Relaxed surfaces of Sr3Pt2Cu (Pnma)

Miller indices refer to the conventional cell with roughly a = 12.1 Å, b = 4.4 Å, c = 12.2 Å. A slab's termination, or an adsorbate's site, needn't be the most stable one. Unless it was free, the lattice is the bulk crystal's, which may come from another functional.

A (201) slab (8 Cu, 16 Pt and 24 Sr atoms), relaxed in r2SCAN with the first 22 atoms held:
48
Lattice="4.3721 0 0 0 27.2667 0 0 0 27.2016" pbc="T T F"
Cu 3.279 14.417 11.512
Pt 1.093 3.317 11.555
Cu 1.093 7.622 11.556
Pt 1.093 26.058 11.569
Sr 3.279 1.041 12.328
Pt 1.093 15.477 12.279
Sr 3.279 5.504 12.493
Sr 3.279 24.048 12.461
Sr 1.093 12.382 12.618
Sr 3.279 9.206 13.055
Pt 3.279 19.994 13.099
Pt 1.093 7.273 14.103
Sr 1.093 18.06 14.146
Sr 3.279 14.885 14.584
Sr 1.093 3.218 14.74
Sr 1.093 21.763 14.709
Pt 3.279 11.79 14.923
Sr 1.093 26.225 14.874
Pt 3.279 1.209 15.633
Cu 3.279 19.645 15.646
Pt 3.279 23.95 15.647
Cu 1.093 12.85 15.69
Pt 3.279 3.829 7.968
Sr 1.093 1.951 8.701
Sr 1.093 5.683 9.086
Sr 3.279 25.66 9.198
Sr 1.093 14.009 9.325
Sr 1.093 9.926 9.482
Pt 3.279 22.783 9.831
Pt 3.279 7.729 10.33
Cu 1.093 23.839 10.308
Cu 3.279 3.448 10.37
Pt 3.279 12.115 10.392
Sr 1.093 20.831 10.849
Sr 3.279 17.338 11.104
Sr 1.093 9.929 16.097
Sr 3.279 6.436 16.353
Pt 1.093 15.152 16.81
Cu 1.093 23.819 16.832
Cu 3.279 3.428 16.894
Pt 1.093 19.538 16.872
Pt 1.093 4.483 17.37
Sr 3.279 17.341 17.72
Sr 3.279 13.258 17.877
Sr 1.093 1.607 18.004
Sr 3.279 21.584 18.116
Sr 3.279 25.316 18.5
Pt 1.093 23.437 19.234
